Relaxed structures from a DFT study of an O vacancy holding one H in amorphous In-Ga-Zn oxide (In:Ga:Zn = 1:1:2)

They can include metastable forms and reference structures, such as a clean host or a free molecule. Learned potentials proposed many of the starting structures, and made any amorphous part.

A periodic cell (Ga18HIn18O89Zn36, charge +1), relaxed in r2SCAN:
162
Lattice="12.7859 0 0 0 12.7859 0 0 0 12.7859" pbc="T T T"
O 5.891 6.261 0.043
O 11.016 7.519 0.047
Ga 12.656 8.384 0.169
In 4.853 10.225 0.205
Zn 11.102 11.445 0.303
O 12.661 10.211 0.493
O 4.862 12.304 0.517
In 11.513 2.251 0.588
Zn 8.491 3.116 0.614
O 6.858 9.646 0.696
O 2.945 4.99 0.785
Zn 7.267 7.637 0.76
O 9.677 10.2 0.763
In 10.402 5.545 0.946
O 6.62 2.605 0.98
O 7.944 12.57 1.004
In 0.845 5.411 1.248
O 1.436 12.677 1.191
O 11.188 0.297 1.36
O 0.837 7.493 1.435
Ga 1.282 10.876 1.443
Zn 6.286 0.632 1.496
O 3.056 10.324 1.501
Ga 8.109 10.825 1.488
O 10.117 3.453 1.619
In 4.454 6.713 1.585
O 8.919 6.993 1.676
Zn 10.081 8.559 1.675
O 0.373 2.624 1.93
Ga 3.123 3.872 2.374
O 11.845 5.588 2.489
Zn 4.079 11.879 2.466
O 6.252 7.344 2.56
O 4.781 4.752 2.749
O 3.315 2.141 2.769
In 1.453 1.089 2.925
Zn 6.393 3.376 2.852
Ga 10.915 0.346 3.132
O 5.551 0.183 3.248
O 1.657 4.664 3.164
Zn 7.911 6.261 3.205
Zn 12.539 7.25 3.213
O 3.178 7.261 3.161
O 11.234 8.648 3.209
O 0.984 10.325 3.194
Zn 12.482 3.805 3.299
O 7.956 4.381 3.252
O 8.008 10.248 3.263
Zn 9.614 3.478 3.531
In 2.965 9.293 3.455
O 4.934 10.176 3.46
O 9.505 1.416 3.636
H 4.766 5.018 3.688
O 10.779 11.422 3.922
O 2.838 12.614 3.943
Ga 12.121 10.052 3.953
O 12.423 0.958 4.066
In 6.382 8.749 4.075
Ga 4.306 1.231 4.39
O 5.64 2.614 4.473
Zn 2.337 5.948 4.524
O 11.153 3.868 4.645
Ga 9.102 10.829 4.59
Zn 6.026 11.592 4.706
O 8.017 7.376 4.832
O 0.458 6.607 4.954
Ga 8.858 1.16 5.304
Zn 11.613 5.494 5.547
O 2.865 9.671 5.514
O 8.229 12.257 5.496
O 12.545 9.606 5.69
O 6.76 10.011 5.72
Zn 2.984 11.604 5.69
O 5.084 7.525 5.813
O 4.8 12.564 5.826
Ga 12.168 1.156 5.86
O 3.382 1.931 5.91
O 8.066 2.683 5.947
Ga 6.264 3.147 6.095
Zn 4.235 5.654 6.13
Zn 9.349 8.066 6.118
O 9.685 10.001 6.141
Zn 6.898 6.576 6.216
O 10.38 1.403 6.452
O 6.081 4.922 6.46
O 10.995 7.163 6.646
In 0.388 7.881 6.645
Ga 3.75 8.545 6.656
O 0.553 2.267 6.761
In 2.514 3.53 6.818
O 12.705 12.47 6.781
Zn 9.511 3.426 6.88
In 11.626 10.774 7.099
O 10.93 4.549 7.231
Zn 8.483 11.321 7.286
O 2.338 7.59 7.366
Ga 6.537 9.276 7.387
In 4.295 0.743 7.61
O 7.707 7.802 7.568
O 2.625 11.965 7.65
O 5.715 2.399 7.736
O 1.015 4.768 7.677
Zn 1.244 0.695 7.954
O 3.772 4.981 8.023
O 4.805 9.259 7.995
In 12.365 3.381 8.255
O 10.206 11.571 8.374
In 9.97 0.856 8.512
O 2.772 2.041 8.536
O 0.276 9.972 8.542
O 7.919 0.302 8.557
In 10.981 6.172 8.57
O 7.35 10.426 8.568
O 9.12 2.809 8.779
O 0.034 7.172 8.781
In 2.12 6.071 8.861
Ga 1.73 11.054 9.052
O 11.786 1.549 9.177
In 7.117 2.139 9.229
Zn 5.257 4.821 9.206
O 5.134 12.45 9.304
Zn 7.779 7.283 9.431
Zn 4.534 10.488 9.455
Ga 6.937 11.876 9.695
Ga 12.52 8.722 9.802
O 1.081 12.601 9.822
O 11.518 4.386 9.926
O 9.4 6.192 9.855
O 6.155 6.344 9.967
O 10.739 9.001 10.102
Ga 3.079 2.639 10.227
O 2.796 10.103 10.178
Zn 10.08 10.827 10.217
O 7.238 3.805 10.534
O 1.875 4.046 10.52
Ga 12.353 0.483 10.586
In 9.511 3.91 10.584
O 3.128 6.657 10.609
O 4.552 3.714 10.794
O 8.352 11.516 10.937
O 5.724 10.585 11.025
O 6.661 1.096 11.102
Zn 0.116 3.811 11.186
Zn 5.021 7.199 11.246
O 11.12 12.128 11.247
Zn 9.866 7.683 11.28
O 0.685 8.333 11.305
Zn 2.599 8.498 11.262
Zn 4.894 0.136 11.399
O 7.953 7.999 11.369
O 3.317 1.313 11.465
Zn 7.212 5.547 11.568
Zn 7.515 9.845 11.558
Zn 3.216 4.991 11.661
O 0.139 1.782 11.809
Zn 6.009 2.874 11.893
Zn 8.496 0.444 12.026
O 9.597 2.117 11.962
Zn 1.812 0.878 12.445
O 8.883 4.898 12.374
O 4.095 8.308 12.578
O 12.195 4.537 12.78

A periodic cell (Ga18HIn18O89Zn36, charge +1), relaxed in HSE06:
162
Lattice="12.7859 0 0 0 12.7859 0 0 0 12.7859" pbc="T T T"
O 12.214 4.555 0.003
O 5.893 6.266 0.05
O 11.015 7.526 0.036
Ga 12.654 8.388 0.152
In 4.847 10.21 0.243
Zn 11.116 11.437 0.31
O 12.681 10.207 0.497
In 11.506 2.227 0.606
Zn 8.499 3.125 0.608
O 4.867 12.278 0.56
O 6.859 9.651 0.689
O 2.936 4.993 0.782
Zn 7.271 7.645 0.755
O 9.687 10.199 0.776
In 10.415 5.548 0.928
O 6.629 2.593 0.977
O 7.943 12.558 0.998
In 0.847 5.434 1.242
O 1.458 12.665 1.213
O 11.195 0.286 1.379
O 0.825 7.497 1.418
Zn 6.294 0.619 1.514
O 3.055 10.31 1.518
Ga 8.118 10.82 1.483
Ga 1.286 10.866 1.467
O 10.131 3.459 1.605
In 4.467 6.71 1.591
O 8.926 6.99 1.66
Zn 10.091 8.553 1.681
O 0.344 2.602 1.947
Ga 3.106 3.884 2.367
O 11.838 5.603 2.472
Zn 4.069 11.901 2.473
O 6.251 7.361 2.557
O 4.764 4.755 2.747
O 3.292 2.16 2.777
Zn 6.384 3.385 2.848
In 1.451 1.094 2.925
O 1.637 4.676 3.138
O 3.179 7.27 3.135
Ga 10.938 0.343 3.151
O 7.952 4.387 3.219
Zn 7.915 6.268 3.194
Zn 12.536 7.254 3.201
O 11.24 8.655 3.218
O 0.989 10.305 3.208
O 5.545 0.198 3.265
Zn 12.458 3.825 3.279
O 8.026 10.255 3.261
O 4.949 10.171 3.447
Zn 9.6 3.473 3.513
In 2.989 9.289 3.455
O 9.527 1.41 3.642
H 4.743 5.008 3.684
O 10.794 11.422 3.933
O 2.833 12.636 3.948
Ga 12.128 10.049 3.968
O 12.441 0.949 4.088
In 6.408 8.768 4.057
Ga 4.3 1.244 4.399
O 5.636 2.624 4.476
Zn 2.317 5.942 4.517
O 11.129 3.89 4.63
Ga 9.114 10.84 4.589
Zn 6 11.592 4.704
O 8.01 7.385 4.823
O 0.439 6.611 4.956
Ga 8.876 1.166 5.306
Zn 11.584 5.501 5.542
O 2.89 9.684 5.497
O 8.258 12.264 5.499
O 12.536 9.603 5.71
O 6.755 10.016 5.709
Zn 2.976 11.616 5.696
O 5.07 7.529 5.812
O 4.789 12.575 5.827
Ga 12.184 1.162 5.875
O 3.388 1.947 5.926
O 8.084 2.692 5.929
Ga 6.283 3.152 6.087
Zn 4.255 5.646 6.123
Zn 9.336 8.075 6.121
O 9.692 10.005 6.137
Zn 6.879 6.601 6.209
O 6.102 4.923 6.436
O 10.394 1.415 6.454
O 10.972 7.148 6.65
In 0.361 7.871 6.637
Ga 3.746 8.552 6.649
O 0.555 2.271 6.791
O 12.7 12.475 6.795
Zn 9.527 3.423 6.886
In 2.529 3.528 6.853
In 11.634 10.784 7.107
O 10.954 4.544 7.244
Zn 8.498 11.315 7.279
O 2.315 7.619 7.353
Ga 6.527 9.291 7.376
In 4.311 0.753 7.602
O 7.688 7.817 7.567
O 5.745 2.397 7.728
O 1.046 4.744 7.739
O 2.62 11.969 7.656
Zn 1.261 0.697 7.963
O 3.781 4.99 8.022
O 4.803 9.258 7.989
In 12.372 3.384 8.276
O 10.213 11.588 8.363
O 7.944 0.331 8.547
In 9.98 0.868 8.497
O 2.807 2.03 8.547
In 10.98 6.162 8.571
O 0.259 9.989 8.555
O 7.334 10.448 8.551
O 9.123 2.817 8.783
In 2.146 6.106 8.826
O 0.016 7.182 8.761
Ga 1.718 11.06 9.052
O 11.771 1.56 9.197
In 7.129 2.148 9.224
Zn 5.234 4.81 9.235
O 5.155 12.444 9.253
Zn 7.772 7.271 9.422
Zn 4.532 10.505 9.439
Ga 6.95 11.917 9.659
O 9.405 6.199 9.841
Ga 12.51 8.723 9.793
O 1.066 12.602 9.825
O 11.513 4.376 9.938
O 6.158 6.32 9.979
O 10.738 9.01 10.102
O 2.792 10.097 10.149
Zn 10.077 10.837 10.207
Ga 3.09 2.587 10.254
Ga 12.339 0.479 10.59
O 7.252 3.774 10.56
In 9.518 3.895 10.59
O 1.875 3.957 10.575
O 3.115 6.638 10.598
O 4.551 3.683 10.803
O 8.334 11.515 10.912
O 6.655 1.068 11.07
O 5.664 10.647 11.06
Zn 0.105 3.788 11.206
Zn 2.598 8.5 11.248
Zn 5.015 7.178 11.254
Zn 9.85 7.703 11.273
O 7.936 8.027 11.341
O 0.681 8.34 11.291
O 11.119 12.118 11.252
Zn 4.912 0.057 11.412
O 3.333 1.245 11.467
Zn 7.457 9.867 11.535
Zn 7.211 5.531 11.572
Zn 3.189 4.961 11.652
O 0.121 1.752 11.835
Zn 6.008 2.83 11.892
Zn 8.481 0.436 12.02
O 9.596 2.112 11.963
Zn 1.808 0.856 12.446
O 8.903 4.902 12.359
O 4.093 8.311 12.568

A periodic cell (Ga18HIn18O89Zn36, charge +1), relaxed in r2SCAN:
162
Lattice="12.7859 0 0 0 12.7859 0 0 0 12.7859" pbc="T T T"
O 11.039 7.521 0.036
O 5.886 6.306 0.064
Ga 12.69 8.363 0.163
In 4.888 10.277 0.185
Zn 11.136 11.435 0.297
O 12.689 10.191 0.49
O 4.858 12.342 0.509
In 11.511 2.244 0.578
Zn 8.492 3.127 0.659
O 6.881 9.677 0.686
O 2.906 4.914 0.786
Zn 7.284 7.669 0.759
O 9.699 10.213 0.778
O 6.635 2.607 0.973
In 10.425 5.546 0.954
O 7.948 12.587 1.016
O 1.437 12.669 1.195
In 0.872 5.361 1.261
O 11.185 0.289 1.351
O 0.844 7.458 1.434
Ga 1.307 10.865 1.437
Zn 6.295 0.672 1.517
O 3.084 10.325 1.503
Ga 8.129 10.845 1.496
O 10.135 3.452 1.629
O 8.948 7.004 1.669
Zn 10.107 8.564 1.665
In 4.59 6.496 1.781
O 0.37 2.6 1.913
Ga 3.211 3.847 2.434
O 11.868 5.567 2.504
Zn 4.078 11.873 2.464
O 6.341 7.362 2.578
O 3.309 2.091 2.811
O 4.789 4.678 2.76
In 1.453 1.077 2.934
Zn 6.331 3.518 2.906
Ga 10.913 0.346 3.123
O 5.549 0.146 3.235
O 1.671 4.605 3.186
Zn 7.972 6.27 3.22
O 3.184 7.244 3.163
Zn 12.557 7.238 3.203
O 11.248 8.634 3.21
O 1 10.299 3.182
Zn 12.502 3.772 3.3
O 7.992 4.391 3.252
O 8.016 10.267 3.275
In 2.985 9.273 3.432
Zn 9.635 3.477 3.539
O 4.942 10.153 3.493
O 9.512 1.417 3.642
Ga 12.128 10.055 3.924
O 10.784 11.422 3.916
O 2.826 12.576 3.939
O 12.419 0.958 4.059
In 6.427 8.762 4.085
Ga 4.32 1.224 4.375
O 5.717 2.522 4.489
Zn 2.354 5.92 4.464
Ga 9.109 10.849 4.602
O 11.183 3.839 4.659
Zn 6.029 11.592 4.705
O 8.057 7.383 4.857
O 0.461 6.625 4.986
Ga 8.857 1.181 5.309
Zn 11.666 5.466 5.549
O 2.858 9.652 5.518
O 8.235 12.274 5.505
O 12.542 9.642 5.67
O 6.765 10.015 5.745
Zn 2.974 11.606 5.659
Ga 12.157 1.179 5.847
O 5.115 7.504 5.756
O 4.8 12.564 5.814
O 3.393 1.945 5.898
O 8.083 2.701 5.971
Zn 4.32 5.591 5.967
Ga 6.275 3.134 6.091
Zn 9.357 8.09 6.143
Zn 6.929 6.579 6.226
O 9.683 10.023 6.158
O 6.098 4.92 6.436
O 10.381 1.419 6.463
H 2.507 6.697 6.641
Ga 3.873 8.599 6.584
O 0.556 2.284 6.74
O 10.99 7.187 6.69
In 0.284 7.924 6.656
In 2.527 3.545 6.8
O 12.699 12.491 6.766
Zn 9.521 3.448 6.891
In 11.604 10.81 7.072
O 10.939 4.575 7.226
O 2.386 7.478 7.24
Zn 8.473 11.384 7.309
Ga 6.594 9.302 7.428
In 4.299 0.762 7.586
O 1.001 4.781 7.645
O 7.717 7.8 7.599
O 2.616 11.983 7.587
O 5.712 2.426 7.742
Zn 1.251 0.714 7.921
O 3.736 5.008 8.003
O 4.839 9.239 7.998
In 12.359 3.378 8.239
O 10.216 11.599 8.381
In 9.974 0.883 8.529
O 2.764 2.064 8.523
O 0.288 9.912 8.451
O 7.925 0.333 8.559
In 10.996 6.173 8.596
O 7.363 10.473 8.598
O 9.135 2.842 8.793
O 0.089 7.165 8.774
In 2.052 5.907 9.023
Ga 1.722 11.05 8.955
O 11.795 1.565 9.188
In 7.122 2.174 9.224
Zn 5.204 4.873 9.193
O 5.115 12.484 9.267
Zn 4.553 10.532 9.437
Zn 7.787 7.267 9.463
Ga 6.935 11.935 9.743
Ga 12.537 8.729 9.791
O 1.074 12.576 9.752
O 11.545 4.398 9.92
O 9.419 6.194 9.878
O 6.169 6.319 9.998
O 2.793 10.06 10.022
O 10.758 9.002 10.082
Ga 3.089 2.654 10.213
Zn 10.103 10.838 10.214
O 1.88 4.083 10.494
Ga 12.389 0.478 10.574
O 7.269 3.781 10.587
In 9.527 3.919 10.615
O 3.141 6.633 10.627
O 4.565 3.713 10.783
O 8.402 11.548 10.945
O 5.776 10.703 10.992
O 6.673 1.065 11.065
Zn 0.125 3.795 11.194
Zn 5.055 7.245 11.249
Zn 2.614 8.525 11.205
O 11.182 12.106 11.244
Zn 9.874 7.702 11.289
O 0.706 8.339 11.286
Zn 4.882 0.158 11.39
O 7.964 8.038 11.362
O 3.301 1.33 11.454
Zn 7.183 5.504 11.622
Zn 7.543 9.887 11.55
Zn 3.276 4.989 11.714
O 0.165 1.784 11.797
Zn 6.022 2.851 11.908
Zn 8.518 0.459 12.048
O 9.625 2.123 11.975
O 8.89 4.907 12.397
O 4.138 8.461 12.39
Zn 1.829 0.914 12.49
O 12.195 4.527 12.778

A periodic cell (Ga18HIn18O89Zn36, charge +1), relaxed in HSE06:
162
Lattice="12.7859 0 0 0 12.7859 0 0 0 12.7859" pbc="T T T"
O 11.045 7.523 0.029
O 5.878 6.326 0.078
Ga 12.698 8.361 0.151
In 4.893 10.283 0.191
Zn 11.156 11.426 0.305
O 12.714 10.182 0.5
O 4.855 12.331 0.518
In 11.502 2.23 0.588
Zn 8.495 3.134 0.648
O 6.883 9.688 0.682
O 2.867 4.868 0.772
Zn 7.293 7.682 0.761
O 9.709 10.213 0.791
In 10.432 5.545 0.937
O 6.642 2.6 0.97
O 7.946 12.576 1.016
O 1.463 12.655 1.212
In 0.865 5.366 1.252
O 11.195 0.284 1.364
O 0.841 7.445 1.416
Zn 6.299 0.663 1.524
O 3.098 10.321 1.522
Ga 8.14 10.841 1.498
Ga 1.32 10.852 1.461
O 10.141 3.457 1.614
O 8.96 7 1.658
Zn 10.124 8.559 1.668
In 4.63 6.49 1.819
O 0.345 2.576 1.925
Ga 3.187 3.846 2.416
O 11.861 5.574 2.483
Zn 4.056 11.906 2.454
O 6.36 7.376 2.589
O 4.773 4.661 2.731
O 3.283 2.102 2.826
In 1.446 1.077 2.936
Zn 6.326 3.517 2.911
Ga 10.935 0.34 3.135
O 3.202 7.252 3.142
O 5.532 0.161 3.239
O 7.987 4.397 3.237
O 1.655 4.612 3.166
Zn 7.993 6.276 3.22
Zn 12.558 7.234 3.189
O 11.264 8.639 3.214
O 1.014 10.274 3.196
Zn 12.486 3.786 3.285
O 8.041 10.27 3.278
In 3.022 9.272 3.435
Zn 9.623 3.469 3.522
O 4.969 10.144 3.493
O 9.534 1.407 3.647
Ga 12.144 10.046 3.942
O 10.805 11.417 3.925
O 2.816 12.589 3.943
O 12.432 0.951 4.077
In 6.461 8.776 4.085
Ga 4.308 1.236 4.383
Zn 2.342 5.918 4.449
O 5.704 2.532 4.498
O 11.164 3.858 4.643
Ga 9.127 10.857 4.607
Zn 5.986 11.581 4.696
O 8.059 7.385 4.861
O 0.448 6.623 4.986
Ga 8.876 1.183 5.31
Zn 11.637 5.47 5.546
O 2.889 9.656 5.505
O 8.273 12.278 5.514
O 12.54 9.629 5.692
O 6.769 10.021 5.743
Zn 2.968 11.612 5.663
O 5.11 7.503 5.76
O 4.788 12.577 5.814
Ga 12.166 1.174 5.86
O 3.391 1.958 5.913
O 8.094 2.701 5.953
Zn 4.334 5.582 5.973
Ga 6.289 3.133 6.091
Zn 6.916 6.593 6.229
Zn 9.35 8.097 6.158
O 9.697 10.024 6.158
O 6.115 4.916 6.432
O 10.391 1.43 6.469
H 2.491 6.694 6.644
Ga 3.87 8.591 6.583
O 10.978 7.168 6.695
In 0.263 7.9 6.651
O 0.551 2.281 6.762
In 2.533 3.546 6.822
O 12.692 12.486 6.773
Zn 9.518 3.441 6.906
In 11.609 10.811 7.08
O 10.944 4.567 7.236
O 2.372 7.477 7.228
Zn 8.481 11.381 7.308
Ga 6.587 9.311 7.422
In 4.306 0.774 7.579
O 7.704 7.811 7.601
O 2.61 11.992 7.589
O 5.737 2.417 7.74
O 1.008 4.76 7.678
Zn 1.265 0.719 7.92
O 3.736 5.003 8.017
O 4.837 9.24 7.988
In 12.35 3.374 8.243
O 10.222 11.611 8.372
In 9.972 0.887 8.518
O 2.787 2.064 8.53
O 0.273 9.931 8.467
O 7.939 0.344 8.57
In 11 6.158 8.597
O 7.351 10.485 8.586
O 9.126 2.841 8.8
O 0.075 7.169 8.761
In 2.06 5.893 9.024
Ga 1.706 11.065 8.952
O 11.77 1.575 9.2
In 7.124 2.171 9.23
Zn 5.194 4.866 9.221
O 5.125 12.49 9.234
Zn 4.548 10.55 9.418
Zn 7.786 7.259 9.461
Ga 6.935 11.946 9.73
O 1.06 12.59 9.748
Ga 12.528 8.73 9.782
O 11.533 4.385 9.921
O 9.428 6.199 9.865
O 6.17 6.312 10.011
O 2.789 10.08 9.999
O 10.758 9.009 10.082
Ga 3.087 2.638 10.224
Zn 10.108 10.851 10.207
O 1.872 4.061 10.495
Ga 12.375 0.482 10.571
O 7.267 3.769 10.595
In 9.522 3.908 10.616
O 3.128 6.624 10.625
O 4.554 3.701 10.795
O 8.398 11.548 10.933
O 5.761 10.749 10.992
O 6.661 1.06 11.054
Zn 0.115 3.785 11.199
Zn 2.609 8.54 11.171
O 11.195 12.095 11.25
Zn 5.048 7.245 11.256
Zn 9.872 7.713 11.282
O 0.701 8.346 11.272
Zn 4.879 0.132 11.384
O 7.962 8.052 11.352
O 3.294 1.308 11.453
Zn 7.519 9.899 11.54
Zn 7.182 5.508 11.625
Zn 3.253 4.975 11.712
O 0.148 1.772 11.809
Zn 6.019 2.833 11.908
Zn 8.501 0.452 12.046
O 9.621 2.121 11.973
O 4.14 8.51 12.337
O 8.9 4.912 12.381
Zn 1.815 0.906 12.494
O 12.202 4.533 12.779

A periodic cell (Ga18HIn18O89Zn36, charge +1), relaxed in r2SCAN:
162
Lattice="12.7859 0 0 0 12.7859 0 0 0 12.7859" pbc="T T T"
Ga 12.611 8.351 0.117
Zn 11.02 11.482 0.251
O 12.512 10.187 0.41
In 4.786 10.091 0.479
In 11.495 2.238 0.602
Zn 8.467 3.041 0.57
Zn 7.245 7.619 0.647
O 6.885 9.599 0.591
O 9.642 10.169 0.565
O 2.754 4.91 0.743
O 4.932 12.236 0.721
In 10.353 5.507 0.854
O 7.991 12.576 0.919
O 6.649 2.594 1.06
O 2.741 10.074 1.149
In 0.749 5.294 1.232
O 1.366 12.683 1.23
Ga 8.11 10.817 1.328
Ga 1.13 10.886 1.329
O 11.171 0.289 1.361
O 0.69 7.412 1.433
O 8.912 6.977 1.532
Zn 10.025 8.571 1.533
Zn 6.395 0.659 1.57
O 10.05 3.437 1.587
In 4.541 6.593 1.563
O 0.353 2.647 1.948
Ga 3.177 3.925 2.41
O 11.757 5.506 2.447
O 6.288 7.405 2.464
O 4.761 4.769 2.567
Zn 4.236 12.006 2.574
O 4.851 10.081 2.813
In 1.48 1.096 2.938
O 3.3 2.179 2.877
Zn 6.281 3.627 2.921
Ga 10.922 0.371 3.139
Zn 7.916 6.335 3.096
Zn 12.252 7.236 3.102
O 3.235 7.343 3.102
O 11.086 8.711 3.136
O 8.047 10.295 3.107
O 0.884 10.381 3.102
O 1.646 4.642 3.239
In 2.853 9.37 3.198
O 5.706 0.312 3.378
Zn 12.473 3.767 3.361
O 7.936 4.475 3.353
Zn 9.579 3.538 3.494
O 9.534 1.476 3.63
In 6.363 8.95 3.856
Ga 12.051 10.072 3.88
O 10.743 11.455 3.902
O 2.916 12.616 3.927
Zn 1.982 6.347 4.04
O 12.443 0.989 4.077
Ga 4.331 1.357 4.433
Ga 9.051 10.82 4.525
O 5.612 2.77 4.59
O 8.108 7.525 4.646
O 11.107 3.883 4.653
O 0.279 6.666 4.857
Zn 6.36 12.001 4.892
Ga 8.927 1.267 5.313
O 2.952 9.697 5.257
Zn 11.504 5.519 5.534
O 6.911 10.21 5.488
O 8.317 12.346 5.469
O 12.534 9.624 5.597
O 5.389 7.968 5.652
Zn 3.078 11.576 5.662
Zn 6.926 6.614 5.817
O 4.834 12.621 5.836
Ga 12.203 1.188 5.874
O 3.374 1.943 5.972
O 8.077 2.731 6.007
Zn 9.311 8.083 6.097
O 9.711 10.013 6.068
Ga 6.287 3.266 6.194
O 10.428 1.472 6.467
Ga 3.777 8.562 6.461
O 10.956 7.181 6.647
In 0.317 7.911 6.586
O 6.381 5.044 6.681
O 0.598 2.243 6.836
O 12.672 12.476 6.781
Zn 9.509 3.483 6.954
O 2.33 7.498 6.977
In 11.625 10.762 7.037
In 2.619 3.38 7.127
Ga 6.437 9.282 7.054
Zn 8.558 11.241 7.221
O 10.976 4.568 7.254
O 7.645 7.82 7.401
In 4.335 0.68 7.647
O 4.718 9.659 7.649
O 2.612 11.931 7.6
O 1.166 4.766 7.654
Zn 5.187 6.114 7.718
O 5.718 2.434 7.805
Zn 1.223 0.612 7.98
H 4.426 7.391 8.141
In 12.438 3.432 8.267
O 3.864 4.718 8.262
O 10.225 11.543 8.35
O 7.978 0.298 8.438
O 0.285 9.88 8.413
O 7.306 10.347 8.376
In 10.038 0.838 8.489
In 10.99 6.208 8.584
O 2.822 1.851 8.655
In 2.286 6.204 8.684
O 0.098 7.152 8.707
O 9.126 2.778 8.818
Ga 1.742 10.954 8.966
O 11.82 1.579 9.203
O 5.226 12.377 9.24
In 7.146 2.04 9.265
Zn 7.722 7.287 9.253
Zn 4.537 10.409 9.415
Ga 6.995 11.823 9.449
Zn 5.333 4.363 9.557
O 6.091 6.236 9.812
O 9.34 6.157 9.776
Ga 12.567 8.689 9.757
O 1 12.441 9.793
O 11.559 4.419 9.914
O 10.768 8.953 10.009
O 2.772 9.876 9.991
Zn 10.037 10.753 10.182
Ga 3.065 2.392 10.388
O 7.055 3.744 10.503
O 1.827 3.762 10.536
Ga 12.323 0.422 10.574
In 9.576 3.875 10.556
O 3.056 6.576 10.589
O 8.248 11.436 10.803
O 6.649 1.044 11.134
O 4.426 3.516 11.083
O 7.882 8.03 11.136
Zn 0.084 3.681 11.187
Zn 4.979 7.05 11.194
Zn 9.79 7.71 11.194
O 5.44 10.581 11.166
O 10.977 12.156 11.184
O 0.699 8.327 11.286
Zn 7.264 5.544 11.436
Zn 2.624 8.477 11.365
Zn 7.269 9.825 11.428
O 3.345 0.954 11.466
Zn 5.008 12.634 11.508
Zn 3.023 4.908 11.626
O 0.123 1.661 11.841
Zn 8.482 0.395 11.916
O 9.584 2.091 11.907
Zn 5.973 2.747 12.028
O 8.866 4.832 12.276
Zn 1.802 0.756 12.443
O 4.128 8.14 12.602
O 12.099 4.429 12.738
O 5.983 6.208 12.723
O 10.979 7.469 12.714

A periodic cell (Ga18HIn18O89Zn36, charge +1), relaxed in HSE06:
162
Lattice="12.7859 0 0 0 12.7859 0 0 0 12.7859" pbc="T T T"
Ga 12.613 8.346 0.102
Zn 11.042 11.473 0.259
O 12.538 10.174 0.425
In 4.793 10.093 0.487
In 11.483 2.227 0.623
Zn 8.463 3.046 0.552
Zn 7.258 7.635 0.644
O 6.889 9.611 0.595
O 9.65 10.177 0.596
O 2.675 4.827 0.697
O 4.936 12.227 0.729
In 10.35 5.503 0.841
O 7.982 12.573 0.922
O 6.646 2.593 1.047
In 0.724 5.294 1.218
O 2.769 10.099 1.194
Ga 8.116 10.822 1.34
O 1.361 12.668 1.261
O 11.164 0.287 1.375
O 0.688 7.395 1.408
Ga 1.142 10.87 1.363
O 8.921 6.973 1.519
Zn 10.041 8.567 1.537
Zn 6.392 0.662 1.578
O 10.041 3.44 1.575
In 4.571 6.624 1.576
O 0.322 2.617 1.97
Ga 3.144 3.921 2.36
O 11.744 5.513 2.427
O 4.725 4.773 2.502
O 6.299 7.424 2.47
Zn 4.241 12.004 2.583
O 4.87 10.079 2.829
In 1.477 1.096 2.949
O 3.277 2.192 2.881
Zn 6.255 3.653 2.913
Zn 7.935 6.349 3.093
Zn 12.267 7.235 3.084
O 3.231 7.346 3.08
O 11.101 8.708 3.142
O 0.894 10.341 3.123
O 8.051 10.315 3.122
Ga 10.945 0.369 3.153
O 1.631 4.646 3.21
In 2.883 9.368 3.215
O 7.918 4.486 3.335
O 5.696 0.327 3.386
Zn 12.456 3.782 3.352
Zn 9.553 3.533 3.481
O 9.557 1.468 3.64
In 6.378 8.959 3.866
Ga 12.058 10.061 3.9
O 10.762 11.452 3.908
O 2.916 12.631 3.932
Zn 1.993 6.329 4.027
O 12.458 0.977 4.102
Ga 4.322 1.372 4.433
Ga 9.068 10.835 4.528
O 5.598 2.791 4.589
O 11.082 3.9 4.638
O 8.108 7.532 4.646
O 0.285 6.665 4.844
Zn 6.361 12.012 4.896
Ga 8.943 1.268 5.317
O 2.974 9.704 5.26
Zn 11.49 5.521 5.524
O 6.904 10.216 5.494
O 8.325 12.353 5.468
O 5.381 7.97 5.638
O 12.521 9.614 5.624
Zn 3.079 11.586 5.666
Zn 6.911 6.633 5.814
O 4.834 12.629 5.84
Ga 12.213 1.187 5.893
O 3.376 1.952 5.979
O 8.095 2.738 5.988
Zn 9.306 8.095 6.097
O 9.72 10.023 6.067
Ga 6.305 3.268 6.183
O 10.436 1.471 6.476
Ga 3.783 8.561 6.46
O 10.944 7.162 6.634
In 0.303 7.89 6.57
O 6.398 5.044 6.667
O 12.678 12.473 6.786
O 0.6 2.239 6.866
Zn 9.521 3.48 6.96
O 2.316 7.511 6.963
Ga 6.442 9.296 7.059
In 11.638 10.769 7.055
In 2.638 3.367 7.154
Zn 8.571 11.246 7.219
O 11.004 4.557 7.258
O 7.633 7.832 7.402
In 4.359 0.681 7.641
O 2.621 11.926 7.612
O 1.199 4.756 7.67
Zn 5.21 6.096 7.73
O 4.729 9.619 7.671
O 5.749 2.415 7.785
Zn 1.249 0.608 7.974
H 4.378 7.363 8.118
In 12.46 3.442 8.282
O 3.877 4.706 8.262
O 10.233 11.568 8.34
O 0.276 9.906 8.44
O 7.308 10.372 8.367
O 7.994 0.322 8.461
In 10.038 0.856 8.489
In 2.326 6.214 8.647
In 10.995 6.198 8.567
O 2.861 1.837 8.656
O 0.079 7.164 8.679
O 9.118 2.797 8.824
Ga 1.735 10.968 8.98
O 11.795 1.6 9.225
O 5.235 12.37 9.224
In 7.149 2.057 9.267
Zn 7.729 7.282 9.254
Zn 4.531 10.426 9.413
Ga 7.004 11.842 9.445
Zn 5.313 4.366 9.59
Ga 12.558 8.687 9.746
O 6.083 6.241 9.802
O 9.358 6.17 9.755
O 0.995 12.464 9.786
O 11.563 4.417 9.914
O 10.769 8.964 10.009
O 2.769 9.898 10.001
Zn 10.044 10.77 10.172
Ga 3.055 2.358 10.395
O 1.799 3.707 10.513
O 7.027 3.74 10.513
Ga 12.316 0.428 10.572
In 9.603 3.862 10.558
O 3.049 6.562 10.571
O 8.246 11.438 10.797
O 6.635 1.04 11.114
O 4.397 3.496 11.087
O 7.884 8.036 11.133
Zn 0.07 3.652 11.201
Zn 4.97 7.046 11.2
Zn 9.796 7.711 11.18
O 5.431 10.583 11.176
O 11.004 12.137 11.191
O 0.691 8.324 11.271
Zn 2.62 8.471 11.344
Zn 7.262 5.541 11.435
Zn 7.262 9.833 11.429
O 3.323 0.934 11.482
Zn 4.997 12.622 11.517
Zn 2.977 4.882 11.593
Zn 8.452 0.394 11.919
O 0.101 1.644 11.864
O 9.572 2.089 11.895
Zn 5.953 2.732 12.023
O 8.883 4.835 12.248
Zn 1.78 0.747 12.47
O 4.119 8.147 12.609
O 12.084 4.413 12.741
O 5.988 6.23 12.721
O 10.982 7.469 12.71
